Relaxed crystal structures

(H3O)2SnCl6·8H2O (P21/c), relaxed in r2SCAN+rVV10:
{"group": "P2_1/c", "cell": {"a": 8.912, "b": 7.047, "c": 16.001, "beta": 121.44}, "sites": [["Sn", "2a", 0, 0, 0], ["O", "4e", 0.1511, 0.0612, 0.3623], ["O", "4e", 0.1473, 0.1371, 0.7528], ["O", "4e", 0.4423, 0.5897, 0.902], ["O", "4e", 0.4408, 0.5738, 0.3432], ["O", "4e", 0.4837, 0.6445, 0.188], ["H", "4e", 0.044, 0.5147, 0.8196], ["H", "4e", 0.1406, 0.238, 0.7934], ["H", "4e", 0.1456, 0.0951, 0.4196], ["H", "4e", 0.1692, 0.2023, 0.7067], ["H", "4e", 0.324, 0.5428, 0.8892], ["H", "4e", 0.3333, 0.4946, 0.3163], ["H", "4e", 0.3705, 0.7047, 0.1466], ["H", "4e", 0.4338, 0.7257, 0.8779], ["H", "4e", 0.4836, 0.6067, 0.2471], ["H", "4e", 0.4783, 0.4996, 0.8636], ["H", "4e", 0.4643, 0.0039, 0.1022], ["Cl", "4e", 0.1535, 0.6196, 0.6668], ["Cl", "4e", 0.1644, 0.2008, 0.5593], ["Cl", "4e", 0.2314, 0.6299, 0.4761]]}

(H3O)8NiSn3Cl24·32H2O (P-1), relaxed in r2SCAN+rVV10:
{"group": "P-1", "cell": {"a": 11.34, "b": 11.323, "c": 13.572, "alpha": 88.34, "beta": 88.14, "gamma": 76.88}, "sites": [["Ni", "1a", 0, 0, 0], ["Sn", "1e", 0.5, 0.5, 0], ["Sn", "1f", 0.5, 0, 0.5], ["Sn", "1g", 0, 0.5, 0.5], ["O", "2i", 0.8628, 0.9252, 0.36], ["O", "2i", 0.3646, 0.4209, 0.3612], ["O", "2i", 0.4228, 0.8663, 0.8657], ["O", "2i", 0.9256, 0.3626, 0.8632], ["O", "2i", 0.628, 0.7697, 0.7566], ["O", "2i", 0.1271, 0.268, 0.7527], ["O", "2i", 0.2661, 0.6261, 0.253], ["O", "2i", 0.7682, 0.127, 0.2478], ["O", "2i", 0.4716, 0.0683, 0.9056], ["O", "2i", 0.9727, 0.5669, 0.9057], ["O", "2i", 0.5661, 0.4717, 0.402], ["O", "2i", 0.0641, 0.976, 0.3979], ["O", "2i", 0.7635, 0.3333, 0.3411], ["O", "2i", 0.2615, 0.8369, 0.3387], ["O", "2i", 0.8358, 0.7647, 0.8476], ["O", "2i", 0.3333, 0.2633, 0.8429], ["O", "2i", 0.8284, 0.4642, 0.1842], ["O", "2i", 0.3258, 0.9684, 0.1801], ["O", "2i", 0.9702, 0.8244, 0.6906], ["O", "2i", 0.4697, 0.328, 0.6873], ["H", "2i", 0.3522, 0.8714, 0.823], ["H", "2i", 0.8548, 0.3693, 0.8208], ["H", "2i", 0.37, 0.3511, 0.3176], ["H", "2i", 0.8689, 0.8537, 0.3178], ["H", "2i", 0.5533, 0.7961, 0.7968], ["H", "2i", 0.0528, 0.2953, 0.7936], ["H", "2i", 0.292, 0.5519, 0.2938], ["H", "2i", 0.7936, 0.0533, 0.2893], ["H", "2i", 0.8147, 0.9113, 0.4181], ["H", "2i", 0.3161, 0.4059, 0.4187], ["H", "2i", 0.409, 0.8175, 0.9233], ["H", "2i", 0.9146, 0.3083, 0.9181], ["H", "2i", 0.6294, 0.8365, 0.7103], ["H", "2i", 0.1285, 0.334, 0.7056], ["H", "2i", 0.3334, 0.6271, 0.207], ["H", "2i", 0.8346, 0.1251, 0.2001], ["H", "2i", 0.4434, 0.9909, 0.8922], ["H", "2i", 0.9444, 0.4899, 0.8929], ["H", "2i", 0.4898, 0.442, 0.3887], ["H", "2i", 0.9875, 0.9465, 0.3857], ["H", "2i", 0.7639, 0.2534, 0.3126], ["H", "2i", 0.2611, 0.7553, 0.3139], ["H", "2i", 0.7545, 0.7666, 0.8219], ["H", "2i", 0.2532, 0.2628, 0.8153], ["H", "2i", 0.7611, 0.46, 0.1432], ["H", "2i", 0.2594, 0.9627, 0.1384], ["H", "2i", 0.9619, 0.7587, 0.6491], ["H", "2i", 0.4654, 0.2618, 0.6449], ["H", "2i", 0.4123, 0.1434, 0.8791], ["H", "2i", 0.9121, 0.6427, 0.8819], ["H", "2i", 0.6418, 0.4118, 0.3772], ["H", "2i", 0.1399, 0.9158, 0.3738], ["H", "2i", 0.8169, 0.417, 0.2444], ["H", "2i", 0.3144, 0.9206, 0.2399], ["H", "2i", 0.9223, 0.8147, 0.7508], ["H", "2i", 0.4206, 0.3163, 0.7462], ["H", "2i", 0.5557, 0.0599, 0.8695], ["H", "2i", 0.0551, 0.5601, 0.8672], ["H", "2i", 0.558, 0.5543, 0.364], ["H", "2i", 0.0562, 0.059, 0.3599], ["H", "2i", 0.1741, 0.1781, 0.0987], ["H", "2i", 0.6816, 0.6808, 0.1025], ["H", "2i", 0.684, 0.1757, 0.606], ["H", "2i", 0.1811, 0.6817, 0.6042], ["Cl", "2i", 0.4353, 0.053, 0.6685], ["Cl", "2i", 0.9329, 0.553, 0.6681], ["Cl", "2i", 0.5546, 0.4325, 0.1671], ["Cl", "2i", 0.0505, 0.9419, 0.1539], ["Cl", "2i", 0.7022, 0.9009, 0.5586], ["Cl", "2i", 0.2025, 0.4047, 0.5598], ["Cl", "2i", 0.4023, 0.7018, 0.0607], ["Cl", "2i", 0.9138, 0.1857, 0.0523], ["Cl", "2i", 0.5658, 0.1917, 0.4768], ["Cl", "2i", 0.0615, 0.694, 0.4763], ["Cl", "2i", 0.6924, 0.5639, 0.9749], ["Cl", "2i", 0.1757, 0.0558, 0.9742]]}

(H3O)8HgSn3Cl24·32H2O (P-1), relaxed in r2SCAN+rVV10:
{"group": "P-1", "cell": {"a": 11.367, "b": 11.353, "c": 13.676, "alpha": 88.17, "beta": 88.13, "gamma": 76.62}, "sites": [["Hg", "1a", 0, 0, 0], ["Sn", "1e", 0.5, 0.5, 0], ["Sn", "1f", 0.5, 0, 0.5], ["Sn", "1g", 0, 0.5, 0.5], ["O", "2i", 0.8638, 0.9245, 0.3629], ["O", "2i", 0.3639, 0.4253, 0.3624], ["O", "2i", 0.425, 0.864, 0.8621], ["O", "2i", 0.9249, 0.3629, 0.8618], ["O", "2i", 0.6286, 0.7657, 0.7526], ["O", "2i", 0.129, 0.2659, 0.7527], ["O", "2i", 0.2661, 0.6291, 0.253], ["O", "2i", 0.766, 0.1275, 0.2527], ["O", "2i", 0.4765, 0.0647, 0.9015], ["O", "2i", 0.9739, 0.5643, 0.9019], ["O", "2i", 0.5653, 0.475, 0.4018], ["O", "2i", 0.0648, 0.9754, 0.402], ["O", "2i", 0.762, 0.3351, 0.3425], ["O", "2i", 0.2621, 0.8357, 0.344], ["O", "2i", 0.8359, 0.7616, 0.8427], ["O", "2i", 0.3357, 0.2618, 0.8433], ["O", "2i", 0.8259, 0.4686, 0.187], ["O", "2i", 0.3252, 0.9704, 0.1889], ["O", "2i", 0.97, 0.8254, 0.6875], ["O", "2i", 0.4699, 0.3258, 0.6881], ["H", "2i", 0.3546, 0.8702, 0.8195], ["H", "2i", 0.8548, 0.3684, 0.8192], ["H", "2i", 0.3695, 0.355, 0.3198], ["H", "2i", 0.8694, 0.8544, 0.3202], ["H", "2i", 0.5545, 0.7924, 0.7932], ["H", "2i", 0.0549, 0.2922, 0.7932], ["H", "2i", 0.293, 0.5549, 0.2934], ["H", "2i", 0.7926, 0.0536, 0.2935], ["H", "2i", 0.8155, 0.91, 0.4201], ["H", "2i", 0.3155, 0.411, 0.4196], ["H", "2i", 0.4102, 0.8159, 0.9193], ["H", "2i", 0.9108, 0.3142, 0.919], ["H", "2i", 0.6299, 0.8324, 0.7066], ["H", "2i", 0.13, 0.3329, 0.7068], ["H", "2i", 0.3326, 0.6305, 0.2068], ["H", "2i", 0.8326, 0.1282, 0.2064], ["H", "2i", 0.447, 0.9885, 0.8887], ["H", "2i", 0.9452, 0.4878, 0.8887], ["H", "2i", 0.489, 0.4458, 0.3891], ["H", "2i", 0.9887, 0.9459, 0.3894], ["H", "2i", 0.7615, 0.255, 0.3157], ["H", "2i", 0.2616, 0.7557, 0.3169], ["H", "2i", 0.7559, 0.7612, 0.816], ["H", "2i", 0.2559, 0.261, 0.8163], ["H", "2i", 0.7597, 0.4637, 0.1456], ["H", "2i", 0.2584, 0.9644, 0.1484], ["H", "2i", 0.9636, 0.7594, 0.6462], ["H", "2i", 0.464, 0.2596, 0.6469], ["H", "2i", 0.4162, 0.1404, 0.8776], ["H", "2i", 0.9139, 0.6402, 0.8777], ["H", "2i", 0.6409, 0.4146, 0.3776], ["H", "2i", 0.1408, 0.915, 0.3784], ["H", "2i", 0.8148, 0.4202, 0.246], ["H", "2i", 0.3154, 0.9219, 0.2481], ["H", "2i", 0.922, 0.8149, 0.7468], ["H", "2i", 0.4216, 0.3153, 0.7472], ["H", "2i", 0.5588, 0.0568, 0.8631], ["H", "2i", 0.0562, 0.557, 0.8644], ["H", "2i", 0.5574, 0.5572, 0.3635], ["H", "2i", 0.0569, 0.0578, 0.3636], ["H", "2i", 0.1788, 0.1836, 0.1024], ["H", "2i", 0.6793, 0.6833, 0.102], ["H", "2i", 0.683, 0.1793, 0.6013], ["H", "2i", 0.1827, 0.6795, 0.6032], ["Cl", "2i", 0.4333, 0.0536, 0.6666], ["Cl", "2i", 0.9335, 0.5529, 0.6668], ["Cl", "2i", 0.5531, 0.4335, 0.1667], ["Cl", "2i", 0.0548, 0.933, 0.1703], ["Cl", "2i", 0.702, 0.903, 0.5594], ["Cl", "2i", 0.2022, 0.4028, 0.5592], ["Cl", "2i", 0.4031, 0.7024, 0.0593], ["Cl", "2i", 0.8999, 0.2079, 0.061], ["Cl", "2i", 0.5624, 0.1928, 0.4759], ["Cl", "2i", 0.0628, 0.6927, 0.4765], ["Cl", "2i", 0.6926, 0.5625, 0.9761], ["Cl", "2i", 0.1964, 0.0663, 0.975]]}

Sn3XeO40H88Cl24 (P-1), relaxed in r2SCAN+rVV10:
{"group": "P-1", "cell": {"a": 11.344, "b": 11.315, "c": 14.001, "alpha": 88.59, "beta": 88.36, "gamma": 76.08}, "sites": [["Xe", "1a", 0, 0, 0], ["Sn", "1e", 0.5, 0.5, 0], ["Sn", "1f", 0.5, 0, 0.5], ["Sn", "1g", 0, 0.5, 0.5], ["O", "2i", 0.8644, 0.9223, 0.3723], ["O", "2i", 0.363, 0.4278, 0.364], ["O", "2i", 0.4233, 0.8631, 0.8572], ["O", "2i", 0.9256, 0.3644, 0.857], ["O", "2i", 0.6257, 0.7642, 0.7477], ["O", "2i", 0.1345, 0.2646, 0.7482], ["O", "2i", 0.2662, 0.6293, 0.2537], ["O", "2i", 0.7717, 0.1197, 0.2582], ["O", "2i", 0.4878, 0.0609, 0.893], ["O", "2i", 0.9748, 0.5651, 0.8976], ["O", "2i", 0.5648, 0.4761, 0.4014], ["O", "2i", 0.0657, 0.977, 0.4085], ["O", "2i", 0.7623, 0.3338, 0.342], ["O", "2i", 0.2623, 0.8326, 0.3524], ["O", "2i", 0.8337, 0.7592, 0.8371], ["O", "2i", 0.3433, 0.262, 0.8394], ["O", "2i", 0.8243, 0.4648, 0.1894], ["O", "2i", 0.3202, 0.9734, 0.2041], ["O", "2i", 0.968, 0.8267, 0.6863], ["O", "2i", 0.4718, 0.3254, 0.6871], ["H", "2i", 0.3508, 0.8729, 0.8177], ["H", "2i", 0.8556, 0.3692, 0.8147], ["H", "2i", 0.3697, 0.3557, 0.3233], ["H", "2i", 0.8695, 0.8533, 0.3291], ["H", "2i", 0.5519, 0.79, 0.7883], ["H", "2i", 0.06, 0.2892, 0.7875], ["H", "2i", 0.2938, 0.5553, 0.2935], ["H", "2i", 0.7889, 0.0495, 0.3031], ["H", "2i", 0.8175, 0.9062, 0.4283], ["H", "2i", 0.3146, 0.4147, 0.4201], ["H", "2i", 0.4086, 0.8174, 0.9142], ["H", "2i", 0.911, 0.3154, 0.9118], ["H", "2i", 0.6262, 0.8327, 0.7047], ["H", "2i", 0.1345, 0.3335, 0.7055], ["H", "2i", 0.333, 0.6303, 0.209], ["H", "2i", 0.8471, 0.1105, 0.2216], ["H", "2i", 0.4543, 0.987, 0.8824], ["H", "2i", 0.9468, 0.4879, 0.8843], ["H", "2i", 0.4877, 0.4476, 0.3897], ["H", "2i", 0.9897, 0.9469, 0.397], ["H", "2i", 0.7631, 0.2523, 0.3169], ["H", "2i", 0.2609, 0.7551, 0.3216], ["H", "2i", 0.7557, 0.7558, 0.8084], ["H", "2i", 0.2639, 0.2588, 0.8135], ["H", "2i", 0.7546, 0.4655, 0.1506], ["H", "2i", 0.2503, 0.9673, 0.1679], ["H", "2i", 0.9639, 0.758, 0.6476], ["H", "2i", 0.4638, 0.2583, 0.648], ["H", "2i", 0.4265, 0.1379, 0.8724], ["H", "2i", 0.9131, 0.6407, 0.8725], ["H", "2i", 0.64, 0.4146, 0.3773], ["H", "2i", 0.1417, 0.9145, 0.3856], ["H", "2i", 0.8131, 0.4172, 0.2471], ["H", "2i", 0.3152, 0.9233, 0.2617], ["H", "2i", 0.9177, 0.8189, 0.7432], ["H", "2i", 0.4251, 0.3166, 0.746], ["H", "2i", 0.5679, 0.0517, 0.8519], ["H", "2i", 0.057, 0.5578, 0.8614], ["H", "2i", 0.5564, 0.5585, 0.3637], ["H", "2i", 0.058, 0.0568, 0.3684], ["H", "2i", 0.1883, 0.1877, 0.1075], ["H", "2i", 0.6738, 0.686, 0.105], ["H", "2i", 0.6821, 0.1867, 0.5945], ["H", "2i", 0.1822, 0.6793, 0.6047], ["Cl", "2i", 0.4306, 0.0567, 0.6622], ["Cl", "2i", 0.9354, 0.5515, 0.6642], ["Cl", "2i", 0.5485, 0.4382, 0.1653], ["Cl", "2i", 0.0569, 0.9213, 0.193], ["Cl", "2i", 0.7014, 0.9029, 0.561], ["Cl", "2i", 0.2034, 0.4, 0.5563], ["Cl", "2i", 0.3976, 0.7044, 0.0547], ["Cl", "2i", 0.8998, 0.2052, 0.0614], ["Cl", "2i", 0.5607, 0.1936, 0.475], ["Cl", "2i", 0.0639, 0.6922, 0.4798], ["Cl", "2i", 0.6927, 0.5631, 0.9808], ["Cl", "2i", 0.2275, 0.0795, 0.985]]}

(H3O)8Sn3(XeCl4)Cl20·32H2O (P-1), no spin, relaxed in r2SCAN+rVV10:
{"group": "P-1", "cell": {"a": 11.548, "b": 11.464, "c": 13.603, "alpha": 88.44, "beta": 89.05, "gamma": 75.3}, "sites": [["Xe", "1a", 0, 0, 0], ["Sn", "1e", 0.5, 0.5, 0], ["Sn", "1f", 0.5, 0, 0.5], ["Sn", "1g", 0, 0.5, 0.5], ["O", "2i", 0.8608, 0.9281, 0.3653], ["O", "2i", 0.3648, 0.428, 0.3648], ["O", "2i", 0.4338, 0.8647, 0.8675], ["O", "2i", 0.9307, 0.3635, 0.859], ["O", "2i", 0.6254, 0.7612, 0.7494], ["O", "2i", 0.1351, 0.2622, 0.749], ["O", "2i", 0.2631, 0.6277, 0.252], ["O", "2i", 0.7582, 0.1296, 0.2536], ["O", "2i", 0.486, 0.0672, 0.8995], ["O", "2i", 0.9776, 0.5641, 0.9001], ["O", "2i", 0.5632, 0.4779, 0.404], ["O", "2i", 0.0612, 0.9771, 0.3995], ["O", "2i", 0.7582, 0.3348, 0.3456], ["O", "2i", 0.2546, 0.8365, 0.3397], ["O", "2i", 0.836, 0.7502, 0.8346], ["O", "2i", 0.3449, 0.2665, 0.8372], ["O", "2i", 0.8247, 0.4598, 0.1874], ["O", "2i", 0.3219, 0.9849, 0.1943], ["O", "2i", 0.9701, 0.8249, 0.6903], ["O", "2i", 0.4755, 0.3249, 0.6857], ["H", "2i", 0.3637, 0.8701, 0.8259], ["H", "2i", 0.8592, 0.3713, 0.8174], ["H", "2i", 0.3727, 0.3565, 0.3231], ["H", "2i", 0.8644, 0.8576, 0.3235], ["H", "2i", 0.5574, 0.7886, 0.7951], ["H", "2i", 0.0633, 0.2911, 0.79], ["H", "2i", 0.2925, 0.5545, 0.2934], ["H", "2i", 0.7834, 0.056, 0.2953], ["H", "2i", 0.8148, 0.9158, 0.4236], ["H", "2i", 0.3175, 0.4148, 0.4219], ["H", "2i", 0.4209, 0.8199, 0.9267], ["H", "2i", 0.917, 0.3192, 0.9178], ["H", "2i", 0.6255, 0.831, 0.7072], ["H", "2i", 0.1353, 0.3276, 0.702], ["H", "2i", 0.3272, 0.6283, 0.2048], ["H", "2i", 0.8264, 0.1289, 0.2111], ["H", "2i", 0.4537, 0.9937, 0.8938], ["H", "2i", 0.9529, 0.4873, 0.8868], ["H", "2i", 0.4884, 0.4492, 0.392], ["H", "2i", 0.9852, 0.9495, 0.3893], ["H", "2i", 0.7553, 0.2558, 0.3195], ["H", "2i", 0.2576, 0.7553, 0.3144], ["H", "2i", 0.759, 0.7458, 0.8057], ["H", "2i", 0.2666, 0.2596, 0.8135], ["H", "2i", 0.7554, 0.4645, 0.1468], ["H", "2i", 0.2676, 1.0018, 0.1386], ["H", "2i", 0.9708, 0.7627, 0.6432], ["H", "2i", 0.4696, 0.2609, 0.6424], ["H", "2i", 0.4244, 0.1423, 0.8763], ["H", "2i", 0.9141, 0.6386, 0.8714], ["H", "2i", 0.6379, 0.4171, 0.38], ["H", "2i", 0.1364, 0.9146, 0.3768], ["H", "2i", 0.8117, 0.415, 0.2473], ["H", "2i", 0.2973, 0.9285, 0.2402], ["H", "2i", 0.9173, 0.8095, 0.7442], ["H", "2i", 0.4269, 0.3148, 0.7441], ["H", "2i", 0.563, 0.0531, 0.8559], ["H", "2i", 0.0577, 0.5582, 0.8636], ["H", "2i", 0.553, 0.5602, 0.3647], ["H", "2i", 0.054, 0.0586, 0.3605], ["H", "2i", 0.1872, 0.1998, 0.1058], ["H", "2i", 0.6719, 0.6845, 0.1044], ["H", "2i", 0.6861, 0.1745, 0.6085], ["H", "2i", 0.1859, 0.6807, 0.5998], ["Cl", "2i", 0.4328, 0.0529, 0.6662], ["Cl", "2i", 0.9334, 0.5509, 0.6664], ["Cl", "2i", 0.5541, 0.4319, 0.1676], ["Cl", "2i", 0.0484, 0.9277, 0.1706], ["Cl", "2i", 0.7017, 0.9012, 0.5608], ["Cl", "2i", 0.2024, 0.4058, 0.5606], ["Cl", "2i", 0.3996, 0.7014, 0.0607], ["Cl", "2i", 0.9061, 0.2082, 0.0644], ["Cl", "2i", 0.5617, 0.1906, 0.4794], ["Cl", "2i", 0.0549, 0.6946, 0.4787], ["Cl", "2i", 0.689, 0.5604, 0.9779], ["Cl", "2i", 0.2326, 0.0989, 0.9904]]}

(H3O)6Sn2SbCl18·24H2O (P-1), relaxed in r2SCAN+rVV10:
{"group": "P-1", "cell": {"a": 11.369, "b": 21.135, "c": 16.041, "alpha": 90, "beta": 114.12, "gamma": 128.29}, "sites": [["Sb", "1a", 0, 0, 0], ["Sb", "1g", 0, 0.5, 0.5], ["Sn", "2i", -0.0002, 0.3329, 0.0001], ["Sn", "2i", 0.001, 0.167, 0.5006], ["O", "2i", 0.1518, 0.0712, 0.3629], ["O", "2i", 0.1517, 0.4044, 0.3627], ["O", "2i", 0.15, 0.7373, 0.3612], ["O", "2i", 0.1515, 0.1968, 0.8621], ["O", "2i", 0.1506, 0.5299, 0.863], ["O", "2i", 0.1513, 0.8628, 0.8616], ["O", "2i", 0.1476, 0.0943, 0.7528], ["O", "2i", 0.1478, 0.4282, 0.7542], ["O", "2i", 0.1463, 0.7607, 0.7517], ["O", "2i", 0.1463, 0.17, 0.253], ["O", "2i", 0.1477, 0.5037, 0.2529], ["O", "2i", 0.1477, 0.8375, 0.2528], ["O", "2i", 0.4424, 0.0095, 0.9005], ["O", "2i", 0.4423, 0.3438, 0.9017], ["O", "2i", 0.4416, 0.6769, 0.9024], ["O", "2i", 0.4432, 0.1182, 0.403], ["O", "2i", 0.4416, 0.4512, 0.401], ["O", "2i", 0.4416, 0.7848, 0.4006], ["O", "2i", 0.4422, 0.0054, 0.3454], ["O", "2i", 0.4394, 0.3382, 0.3421], ["O", "2i", 0.4409, 0.6721, 0.3424], ["O", "2i", 0.4412, 0.1218, 0.8431], ["O", "2i", 0.4414, 0.4558, 0.8437], ["O", "2i", 0.4399, 0.7885, 0.8431], ["O", "2i", 0.486, 0.0441, 0.191], ["O", "2i", 0.4851, 0.3769, 0.1878], ["O", "2i", 0.4833, 0.7096, 0.1875], ["O", "2i", 0.4837, 0.1122, 0.6886], ["O", "2i", 0.4857, 0.4464, 0.6894], ["O", "2i", 0.4849, 0.7803, 0.6885], ["H", "2i", 0.0442, 0.186, 0.8194], ["H", "2i", 0.0438, 0.5195, 0.8203], ["H", "2i", 0.0447, 0.8528, 0.8193], ["H", "2i", 0.045, 0.0103, 0.3203], ["H", "2i", 0.0446, 0.3435, 0.3203], ["H", "2i", 0.0433, 0.6764, 0.3185], ["H", "2i", 0.1408, 0.1257, 0.7932], ["H", "2i", 0.1407, 0.4595, 0.7946], ["H", "2i", 0.1398, 0.7922, 0.7923], ["H", "2i", 0.1404, 0.1345, 0.2939], ["H", "2i", 0.1408, 0.4681, 0.2936], ["H", "2i", 0.1403, 0.8011, 0.2927], ["H", "2i", 0.1458, 0.0804, 0.42], ["H", "2i", 0.1474, 0.4135, 0.4205], ["H", "2i", 0.144, 0.7465, 0.4182], ["H", "2i", 0.1467, 0.1845, 0.9197], ["H", "2i", 0.1445, 0.5166, 0.9201], ["H", "2i", 0.1458, 0.8498, 0.9189], ["H", "2i", 0.1698, 0.1235, 0.7069], ["H", "2i", 0.1709, 0.4577, 0.7087], ["H", "2i", 0.1685, 0.7899, 0.7058], ["H", "2i", 0.1693, 0.1559, 0.2075], ["H", "2i", 0.1703, 0.4891, 0.2074], ["H", "2i", 0.1698, 0.8234, 0.2067], ["H", "2i", 0.3239, 0.2888, 0.8887], ["H", "2i", 0.3234, 0.622, 0.8897], ["H", "2i", 0.3243, 0.9547, 0.8881], ["H", "2i", 0.3249, 0.0943, 0.3901], ["H", "2i", 0.3235, 0.4273, 0.3885], ["H", "2i", 0.3234, 0.7607, 0.3879], ["H", "2i", 0.3315, 0.2761, 0.3154], ["H", "2i", 0.3337, 0.6099, 0.3159], ["H", "2i", 0.3345, 0.9433, 0.3178], ["H", "2i", 0.3338, 0.1124, 0.8164], ["H", "2i", 0.3341, 0.4464, 0.8173], ["H", "2i", 0.3318, 0.7785, 0.8154], ["H", "2i", 0.3727, 0.0263, 0.1503], ["H", "2i", 0.3719, 0.3591, 0.1462], ["H", "2i", 0.3703, 0.6921, 0.1462], ["H", "2i", 0.3703, 0.0546, 0.6472], ["H", "2i", 0.3725, 0.3888, 0.648], ["H", "2i", 0.3723, 0.7225, 0.6476], ["H", "2i", 0.4342, 0.0522, 0.8773], ["H", "2i", 0.4342, 0.3865, 0.878], ["H", "2i", 0.433, 0.7193, 0.8782], ["H", "2i", 0.4349, 0.0699, 0.3796], ["H", "2i", 0.433, 0.403, 0.3769], ["H", "2i", 0.4335, 0.7367, 0.3769], ["H", "2i", 0.4864, 0.0313, 0.25], ["H", "2i", 0.484, 0.3638, 0.2464], ["H", "2i", 0.483, 0.697, 0.2464], ["H", "2i", 0.4837, 0.1249, 0.7476], ["H", "2i", 0.4849, 0.4591, 0.748], ["H", "2i", 0.4846, 0.7928, 0.7474], ["H", "2i", 0.4785, 0.3258, 0.8636], ["H", "2i", 0.477, 0.6587, 0.8639], ["H", "2i", 0.4771, 0.9913, 0.8614], ["H", "2i", 0.4782, 0.1595, 0.364], ["H", "2i", 0.4769, 0.493, 0.3624], ["H", "2i", 0.4776, 0.8269, 0.3623], ["H", "2i", 0.4672, 0.1569, 0.1022], ["H", "2i", 0.4639, 0.4894, 0.1018], ["H", "2i", 0.4643, 0.8235, 0.1023], ["H", "2i", 0.4644, 0.3195, 0.603], ["H", "2i", 0.4672, 0.6541, 0.603], ["H", "2i", 0.4637, 0.9868, 0.6003], ["Cl", "2i", 0.1538, 0.2576, 0.6671], ["Cl", "2i", 0.1563, 0.5934, 0.671], ["Cl", "2i", 0.1518, 0.9236, 0.6659], ["Cl", "2i", 0.1556, 0.0107, 0.1711], ["Cl", "2i", 0.1532, 0.3443, 0.1666], ["Cl", "2i", 0.1532, 0.6783, 0.1662], ["Cl", "2i", 0.1649, 0.1218, 0.5595], ["Cl", "2i", 0.1682, 0.4533, 0.5617], ["Cl", "2i", 0.1635, 0.7882, 0.5583], ["Cl", "2i", 0.1691, 0.1589, 0.0615], ["Cl", "2i", 0.1635, 0.4874, 0.0592], ["Cl", "2i", 0.164, 0.8215, 0.0589], ["Cl", "2i", 0.2326, 0.2876, 0.4772], ["Cl", "2i", 0.2396, 0.6238, 0.4765], ["Cl", "2i", 0.2302, 0.9537, 0.4758], ["Cl", "2i", 0.239, 0.035, 0.9767], ["Cl", "2i", 0.2314, 0.3669, 0.9764], ["Cl", "2i", 0.2319, 0.7012, 0.9763]]}
